Relaxed structures: amorphous Si at 2.075 g/cm³

A learned potential made each cell by melting and quenching, and DFT then relaxed it at 0 K.

A cell of the glass, at a fixed density (Si100), relaxed in r2SCAN+rVV10:
100
Lattice="13.0989 0 0 0 13.0989 0 0 0 13.0989" pbc="T T T"
Si 11.153 7.829 0.018
Si 11.312 0.496 0.089
Si 10.953 2.769 0.549
Si 6.62 5.864 0.538
Si 3.999 0.962 0.611
Si 1.198 3.631 0.595
Si 1.707 1.304 0.748
Si 5.837 9.717 0.81
Si 4.838 4.532 1.171
Si 8.723 5.232 1.316
Si 2.646 8.963 1.302
Si 8.701 2.892 1.359
Si 2.633 5.344 1.362
Si 7.059 11.69 1.467
Si 0.682 10.021 1.968
Si 9.641 9.884 2.13
Si 12.559 3.457 2.243
Si 5.293 13.04 2.319
Si 10.622 7.805 2.388
Si 11.552 0.452 2.496
Si 0.829 0.49 2.722
Si 4.505 9.094 2.734
Si 4.914 3.683 3.306
Si 1.75 11.578 3.343
Si 9.652 5.88 3.413
Si 12.02 9.395 3.453
Si 4.08 11.347 3.473
Si 8.336 11.308 3.515
Si 2.345 6.055 3.628
Si 10.737 11.624 3.57
Si 8.174 2.547 3.778
Si 5.938 1.65 3.862
Si 0.992 2.455 3.914
Si 11.706 4.837 3.976
Si 2.856 3.897 4.357
Si 4.252 7.354 4.386
Si 5.703 5.395 4.721
Si 8.014 4.847 4.952
Si 0.363 6.227 4.955
Si 9.78 1.568 5.238
Si 12.761 8.427 5.534
Si 1.534 11.561 5.691
Si 11.259 3.325 5.762
Si 3.903 11.929 5.762
Si 10.631 12.395 5.781
Si 4.901 0.96 5.914
Si 0.078 2.068 6.033
Si 4.147 4.567 6.303
Si 7.352 11.225 6.536
Si 12.835 12.887 6.541
Si 3.704 8.337 6.583
Si 1.497 9.44 6.706
Si 5.064 10.344 7.115
Si 6.767 0.411 7.244
Si 8.507 1.979 7.161
Si 3.688 2.51 7.242
Si 1.04 5.538 7.221
Si 8.326 4.384 7.387
Si 9.598 10.9 7.46
Si 1.39 3.154 7.59
Si 11.561 8.624 7.635
Si 3.327 6.227 7.75
Si 10.688 4.474 7.79
Si 12.16 6.257 8.437
Si 0.139 9.896 8.723
Si 12.494 12.15 8.752
Si 9.554 1.505 9.21
Si 4.096 1.758 9.376
Si 4.49 10.944 9.399
Si 10.2 12.301 9.437
Si 6.233 0.902 9.511
Si 7.005 4.8 9.518
Si 11.211 3.066 9.623
Si 0.433 2.487 9.677
Si 4.566 5.493 9.762
Si 3.047 12.842 9.92
Si 0.769 0.223 10.156
Si 7.708 2.533 10.359
Si 12.888 5.625 10.734
Si 3.723 3.544 10.846
Si 3.325 9.377 10.772
Si 5.995 12.144 10.903
Si 0.892 9.45 10.973
Si 1.366 3.914 11.303
Si 7.613 6.181 11.426
Si 4.181 7.274 11.377
Si 11.128 4.275 11.68
Si 9.899 12.11 11.872
Si 3.992 12.515 12.039
Si 0.227 7.465 12.064
Si 9.734 6.025 12.423
Si 0.351 13.096 12.431
Si 6.228 7.822 12.484
Si 7.687 12.669 12.493
Si 7.329 2.014 12.64
Si 5.025 2.807 12.743
Si 3.793 10.352 12.856
Si 0.032 10.797 12.886
Si 2.383 7.1 12.994
Si 10.767 10.231 13.058

A cell of the glass, at a fixed density (Si100), relaxed in r2SCAN+rVV10:
100
Lattice="13.0989 0 0 0 13.0989 0 0 0 13.0989" pbc="T T T"
Si 12.03 1.005 0.138
Si 6.498 3.405 0.216
Si 7.31 6.808 0.241
Si 5.018 1.625 0.548
Si 9.644 1.141 0.647
Si 10.379 9.105 0.577
Si 9.166 5.444 0.826
Si 1.102 3.249 0.942
Si 11.142 6.814 0.882
Si 1.795 5.566 1.248
Si 12.077 10.621 1.31
Si 0.905 9.303 1.582
Si 7.351 11.279 1.687
Si 5.527 9.639 1.927
Si 2.274 11.23 2.006
Si 13.092 1.593 2.219
Si 6.738 7.589 2.449
Si 9.172 10.027 2.405
Si 6.568 3.542 2.597
Si 5.511 1.393 2.876
Si 9.71 0.665 2.989
Si 8.603 4.742 3.032
Si 1.23 7.275 2.968
Si 11.936 6.498 3.113
Si 10.738 11.613 3.114
Si 1.451 13.053 3.262
Si 7.381 12.965 3.364
Si 3.816 10.314 3.549
Si 6.451 5.585 3.751
Si 11.493 2.185 3.885
Si 10.786 4.457 3.941
Si 8.443 8.446 3.929
Si 3.49 0.897 4.181
Si 10.578 7.552 4.732
Si 2.737 8.457 4.799
Si 4.455 12.017 5.172
Si 11.416 11.385 5.383
Si 6.824 11.835 5.419
Si 0.314 12.639 5.359
Si 2.386 2.629 5.506
Si 13.034 1.811 5.747
Si 7.028 9.327 5.681
Si 10.327 5.547 5.977
Si 11.723 9.137 6.03
Si 5.937 5.824 6.145
Si 4.947 8.091 6.131
Si 0.981 9.08 6.55
Si 8.18 5.925 6.955
Si 1.351 11.378 7.05
Si 7.993 12.859 7.276
Si 2.982 1.388 7.433
Si 10.085 11.692 7.436
Si 3.532 12.171 7.362
Si 8.126 8.235 7.57
Si 11.698 4.889 7.841
Si 12.279 2.532 7.946
Si 10.221 9.254 7.92
Si 4.92 4.587 8.13
Si 4.814 8.844 8.452
Si 8.32 2.087 8.68
Si 0.538 5.826 8.701
Si 0.94 8.146 8.747
Si 2.923 5.562 8.824
Si 4.58 2.286 8.922
Si 8.234 4.615 8.904
Si 1.206 1.632 9.008
Si 0.597 12.444 8.989
Si 4.777 11.125 9.14
Si 6.962 12.057 9.215
Si 10.557 1.814 9.453
Si 3.103 7.791 9.53
Si 6.684 7.86 9.495
Si 10.655 12.541 9.634
Si 10.321 5.468 9.722
Si 6.46 1.165 9.898
Si 6.282 5.53 9.875
Si 10.565 8.076 10.036
Si 12.715 9.021 10.497
Si 2.858 2.332 10.648
Si 12.504 11.364 10.613
Si 8.772 11.561 10.8
Si 2.629 4.628 10.942
Si 0.346 4.939 10.939
Si 10.462 3.565 11.207
Si 9.255 9.377 11.573
Si 4.362 11.574 11.576
Si 7.061 8.569 11.758
Si 3.254 8.04 11.877
Si 5.955 0.258 12.039
Si 12.553 3.146 12.263
Si 5.792 5.345 12.299
Si 0.987 8.488 12.422
Si 4.994 9.521 12.64
Si 3.534 5.853 12.708
Si 0.097 6.343 12.833
Si 13.086 12.073 12.755
Si 8.862 3.27 12.924
Si 8.044 12.582 12.856
Si 2.746 1.685 12.955
Si 2.417 12.358 12.975

A cell of the glass, at a fixed density (Si100), relaxed in r2SCAN+rVV10:
100
Lattice="13.0989 0 0 0 13.0989 0 0 0 13.0989" pbc="T T T"
Si 4.341 8.13 0.044
Si 7.339 2.581 0.196
Si 8.125 0.325 0.417
Si 3.202 2.07 0.389
Si 0.411 6.804 0.438
Si 11.675 8.261 0.416
Si 6.673 8.386 0.366
Si 0.934 2.857 0.496
Si 10.515 0.862 0.749
Si 13.013 10.376 0.765
Si 8.024 6.423 0.966
Si 3.876 11.902 1.794
Si 10.101 7.147 1.896
Si 11.663 12.104 1.872
Si 3.242 8.523 1.976
Si 1.972 10.454 2.088
Si 3.131 4.993 2.204
Si 1.731 6.855 2.416
Si 3.688 1.046 2.53
Si 9.852 2.616 2.495
Si 7.432 3.029 2.504
Si 6.78 9.107 2.62
Si 1.13 3.452 2.767
Si 7.37 12.911 2.761
Si 7.178 5.289 2.995
Si 5.814 11.188 2.952
Si 10.555 5.008 3.086
Si 9.089 8.826 3.317
Si 10.391 10.832 3.485
Si 5.902 1.512 3.562
Si 4.857 8.03 3.585
Si 4.935 5.637 3.682
Si 12.662 0.039 3.823
Si 1.63 1.408 3.803
Si 10.642 1.276 4.319
Si 12.5 4.355 4.262
Si 1.233 10.091 4.252
Si 9.075 12.523 4.499
Si 1.437 7.708 4.622
Si 8.867 5.467 4.706
Si 12.312 10.922 4.881
Si 5.13 11.532 5.157
Si 8.874 7.744 5.393
Si 3.532 8.52 5.492
Si 0.412 5.875 5.74
Si 2.947 10.801 5.744
Si 5.589 0.694 5.837
Si 11.361 2.837 5.909
Si 1.831 2.231 6
Si 4.61 5.112 5.999
Si 2.311 4.535 6.358
Si 9.416 4.135 6.666
Si 7.015 8.208 6.821
Si 6.418 10.539 6.841
Si 8.382 11.865 6.816
Si 4.856 7.276 6.862
Si 12.526 9.48 6.931
Si 3.596 1.176 7.043
Si 10.408 8.35 7.082
Si 13.041 1.909 7.436
Si 7.309 0.727 7.624
Si 5.867 4.063 7.833
Si 2.781 12.117 7.751
Si 12.424 5.919 7.893
Si 7.952 2.964 8.107
Si 9.984 5.97 8.254
Si 9.718 10.376 8.273
Si 0.548 7.852 8.549
Si 4.955 11.278 8.632
Si 4.044 2.817 8.702
Si 2.277 4.41 8.723
Si 12.01 10.907 8.706
Si 0.477 12.795 8.697
Si 7.941 7.247 8.846
Si 0.014 3.803 8.921
Si 4.53 7.437 9.143
Si 6.107 5.766 9.495
Si 2.39 6.641 9.51
Si 6.184 13.023 9.645
Si 4.965 9.515 10.133
Si 8.856 9.029 10.169
Si 12.66 9.205 10.226
Si 4.629 1.466 10.45
Si 10.115 5.464 10.772
Si 11.914 3.758 10.992
Si 0.765 12.947 11.101
Si 10.815 7.985 11.257
Si 7.015 9.751 11.488
Si 5.798 4.935 11.699
Si 0.945 10.537 11.686
Si 2.981 0.456 11.765
Si 1.997 6.253 11.802
Si 3.386 9.871 11.802
Si 6.748 12.102 11.872
Si 12.333 1.601 12.315
Si 5.216 2.746 12.291
Si 0.363 4.747 12.417
Si 8.122 4.78 12.352
Si 4.391 11.854 12.61
Si 3.965 5.829 13.007

A cell of the glass, at a fixed density (Si100), relaxed in r2SCAN+rVV10:
100
Lattice="13.0989 0 0 0 13.0989 0 0 0 13.0989" pbc="T T T"
Si 10.688 10.577 0.111
Si 2.632 12.301 0.13
Si 11.133 3.171 0.262
Si 10.891 5.529 0.345
Si 8.411 11.407 0.446
Si 0.436 0.183 0.528
Si 7.056 4.597 0.782
Si 8.685 6.376 0.794
Si 1.573 8.262 0.786
Si 2.341 6.018 1.256
Si 3.695 9.294 1.397
Si 4.55 7.054 1.696
Si 11.542 10.124 2.249
Si 12.033 6.138 2.311
Si 12.921 8.261 2.364
Si 10.658 2.382 2.492
Si 0.566 0.539 2.82
Si 8.537 7.489 2.916
Si 8.118 11.702 2.915
Si 0.909 4.917 2.981
Si 6.996 4.324 3.185
Si 9.429 9.724 3.281
Si 12.872 2.708 3.431
Si 6.285 6.626 3.437
Si 3.649 10.617 3.501
Si 9.328 3.947 3.676
Si 12.849 11.585 3.732
Si 9.625 0.485 3.867
Si 10.241 6.086 3.851
Si 2.384 12.549 3.857
Si 0.631 8.121 4.57
Si 1.64 10.194 4.821
Si 5.625 11.157 4.939
Si 1.536 5.98 5.22
Si 11.129 12.21 5.181
Si 9 2.335 5.414
Si 6.79 3.258 5.405
Si 10.272 10.023 5.408
Si 12.455 2.732 5.708
Si 5.756 7.061 5.747
Si 11.052 6.364 6.018
Si 11.937 8.503 6.071
Si 2.612 12.794 6.264
Si 6.262 9.348 6.384
Si 12.876 4.929 6.486
Si 7.217 5.363 6.641
Si 0.757 1.194 6.829
Si 3.531 6.511 6.757
Si 8.492 9.943 6.84
Si 4.932 12.763 6.769
Si 5.503 1.987 7.023
Si 2.02 10.612 7.11
Si 12.046 12.851 7.234
Si 9.26 6.235 7.464
Si 9.394 2.271 7.796
Si 2.779 8.432 8.065
Si 0.042 11.12 8.278
Si 8.592 8.228 8.425
Si 12.248 8.989 8.364
Si 10.203 0.22 8.626
Si 3.793 2.768 8.564
Si 1.442 2.439 8.664
Si 7.2 2.486 8.663
Si 9.028 11.29 8.676
Si 13.035 4.238 8.772
Si 6.547 4.79 8.795
Si 4.235 5.086 8.786
Si 6.401 8.993 8.769
Si 5.066 12.17 9.214
Si 10.798 3.519 9.322
Si 0.922 7.942 9.535
Si 9.898 5.613 9.649
Si 10.281 9.422 9.558
Si 4.375 8.388 9.801
Si 7.088 11.113 10.005
Si 4.641 1.228 10.202
Si 0.265 12.192 10.389
Si 0.371 5.862 10.457
Si 7.791 5.593 10.617
Si 3.945 10.548 10.626
Si 0.985 1.373 10.675
Si 6.806 1.705 10.889
Si 4.113 6.243 10.915
Si 10.151 0.397 11
Si 11.362 6.531 11.341
Si 9.993 2.677 11.421
Si 1.863 10.993 11.459
Si 11.369 8.925 11.637
Si 7.976 12.815 11.608
Si 0.702 8.989 11.711
Si 3.051 1.03 11.843
Si 7.811 3.561 11.894
Si 2.179 5.425 11.984
Si 7.509 7.465 12.132
Si 7.016 9.953 12.235
Si 11.836 12.33 12.18
Si 2.219 3.122 12.356
Si 0.131 2.323 12.741
Si 5.622 6.261 12.834
Si 4.789 10.701 12.859

A cell of the glass, at a fixed density (Si100), relaxed in r2SCAN+rVV10:
100
Lattice="13.0989 0 0 0 13.0989 0 0 0 13.0989" pbc="T T T"
Si 0.014 4.609 0.345
Si 9.158 8.18 0.251
Si 10.08 1.226 0.468
Si 8.367 5.903 0.458
Si 0.098 0.91 0.635
Si 11.433 8.572 0.607
Si 6.374 1.709 0.738
Si 5.947 6.582 0.745
Si 11.549 12.353 0.725
Si 2.42 0.405 0.782
Si 5 10.733 1.041
Si 1.917 5.796 1.232
Si 2.654 11.126 1.232
Si 11.807 2.846 1.287
Si 4.662 2.964 1.664
Si 4.244 5.248 1.707
Si 9.544 4.223 1.945
Si 8.364 2.147 1.973
Si 5.73 12.816 2.007
Si 5.797 8.627 2.089
Si 8.112 8.951 2.193
Si 3.802 1.041 2.583
Si 11.011 11.39 2.803
Si 11.639 9.085 2.954
Si 1.529 6.354 3.442
Si 8.818 10.818 3.359
Si 11.309 3.537 3.508
Si 2 10.63 3.489
Si 0.74 8.594 3.771
Si 3.88 6.057 3.917
Si 7.126 12.382 3.894
Si 9.561 8.63 4.113
Si 7.987 1.476 4.274
Si 5.102 8.078 4.293
Si 2.572 0.993 4.54
Si 0.28 4.634 4.522
Si 11.593 12.686 4.665
Si 0.9 12.437 4.753
Si 10.403 1.734 4.858
Si 3.862 10.023 4.891
Si 2.109 3.157 5.321
Si 4.299 4.191 5.373
Si 5.553 11.6 5.512
Si 5.978 2.337 5.685
Si 4.387 0.539 6.032
Si 1.004 8.405 6.087
Si 9.758 7.915 6.465
Si 13.087 5.449 6.719
Si 10.82 11.57 6.652
Si 2.489 10.03 6.846
Si 1.363 12.033 7.044
Si 10.771 2.373 7.114
Si 2.083 6.503 7.115
Si 12.106 7.611 7.067
Si 4.216 5.411 7.368
Si 9.139 10.058 7.394
Si 6.841 10.802 7.391
Si 1.82 2.644 7.646
Si 8.586 6.17 7.788
Si 2.833 0.53 7.897
Si 6.971 2.209 7.882
Si 12.685 3.495 7.927
Si 8.94 3.592 8.063
Si 6.217 6.584 8.149
Si 10.789 0.275 8.183
Si 12.518 11.82 8.339
Si 5.718 8.953 8.584
Si 7.139 12.882 8.657
Si 3.498 3.74 8.923
Si 3.384 9.364 8.896
Si 2.019 7.477 9.25
Si 12.795 8.115 9.285
Si 5.679 3.078 9.7
Si 9.63 10.394 9.762
Si 9.216 12.744 9.77
Si 11.846 4.276 9.972
Si 9.307 6.843 10.02
Si 11.973 10.228 10.043
Si 3.42 0.001 10.141
Si 6.318 5.31 10.202
Si 9.665 3.426 10.324
Si 11.583 6.55 10.455
Si 5.72 12.793 10.555
Si 3.051 10.791 10.805
Si 6.219 8.88 10.862
Si 2.582 4.007 11.047
Si 8.533 8.775 11.11
Si 2.918 6.411 11.178
Si 8.392 5.127 11.295
Si 0.185 1.194 11.394
Si 9.04 1.405 11.368
Si 0.348 3.52 11.406
Si 6.625 1.649 11.483
Si 5.221 6.846 11.597
Si 2.522 1.5 11.747
Si 5.234 10.784 11.774
Si 12.315 10.451 12.438
Si 1.579 9.968 12.574
Si 12.43 6.728 12.66
Si 1.572 7.516 12.72

A cell of the glass, at a fixed density (Si100), relaxed in r2SCAN+rVV10:
100
Lattice="13.0989 0 0 0 13.0989 0 0 0 13.0989" pbc="T T T"
Si 9.77 8.922 0.001
Si 2.27 4.856 0.132
Si 12.717 2.81 0.329
Si 3.064 2.492 0.371
Si 7.965 4.795 0.628
Si 9.223 11.049 0.841
Si 13.052 12.386 0.769
Si 10.289 5.539 0.853
Si 8.432 2.499 0.984
Si 12.784 8.073 1.209
Si 1.226 1.304 1.352
Si 2.902 10.016 1.417
Si 10.707 12.828 1.498
Si 0.567 10.279 1.645
Si 5.803 12.403 1.598
Si 1.425 6.405 1.747
Si 10.484 7.64 1.8
Si 11.704 4.111 2.065
Si 4.841 2.908 2.209
Si 6.665 8.544 2.193
Si 6.682 1.403 2.262
Si 6.262 4.954 2.448
Si 7.343 10.786 2.402
Si 2.998 7.919 2.561
Si 3.803 11.839 2.74
Si 9.759 3.101 2.845
Si 5.125 7.021 3.188
Si 2.226 0.507 3.316
Si 8.655 7.47 3.253
Si 0.317 5.216 3.456
Si 10.073 0.878 3.627
Si 8.371 4.979 3.759
Si 0.246 10.373 3.957
Si 3.5 2.318 4.151
Si 7.78 0.694 4.324
Si 1.79 8.633 4.507
Si 7.122 11.572 4.565
Si 0.618 12.606 4.74
Si 1.647 3.781 4.89
Si 11.679 8.945 4.94
Si 4.693 11.236 4.928
Si 0.012 7.069 5.027
Si 11.725 0.619 5.308
Si 9.259 8.654 5.307
Si 4.657 6.891 5.553
Si 3.725 9.147 5.741
Si 9.116 4.763 6.03
Si 4.822 1.733 6.138
Si 12.859 2.716 6.162
Si 8.588 10.859 6.239
Si 3.045 5.091 6.381
Si 7.167 1.242 6.583
Si 3.886 12.775 6.704
Si 8.688 6.915 6.828
Si 10.766 11.915 6.774
Si 11.364 4.427 6.919
Si 1.518 12.901 6.899
Si 12.168 9.963 6.992
Si 6.355 6.584 7.172
Si 12.775 6.405 7.279
Si 8.037 3.28 7.603
Si 4.127 3.363 7.666
Si 3.19 9.91 7.888
Si 1.035 10.918 7.948
Si 7.199 12.012 7.953
Si 0.577 1.68 8.116
Si 1.881 6.095 8.16
Si 6.077 4.525 8.391
Si 11.829 8.201 8.546
Si 4.784 11.602 8.587
Si 10.127 3.502 8.777
Si 9.592 7.454 8.922
Si 3.34 7.941 8.997
Si 5.787 7.769 9.114
Si 10.852 12.287 9.119
Si 2.496 2.508 9.318
Si 11.516 1.573 9.411
Si 7.961 9.013 9.764
Si 8.651 11.425 9.815
Si 12.966 11.278 9.984
Si 1.874 4.644 10.07
Si 9.692 5.437 10.248
Si 5.689 5.795 10.443
Si 0.036 8.908 10.481
Si 4.194 11.961 11.011
Si 2.396 8.117 11.1
Si 2.727 0.973 11.322
Si 3.385 5.872 11.432
Si 7.712 5.821 11.635
Si 0.432 12.941 11.628
Si 11.714 1.434 11.742
Si 0.327 4.555 11.912
Si 11.384 5.82 11.879
Si 7.833 8.196 11.94
Si 8.304 12.191 12.038
Si 11.804 8.118 12.18
Si 3.677 9.788 12.238
Si 6.06 11.692 12.491
Si 9.654 0.908 12.799
Si 5.978 9.235 12.945
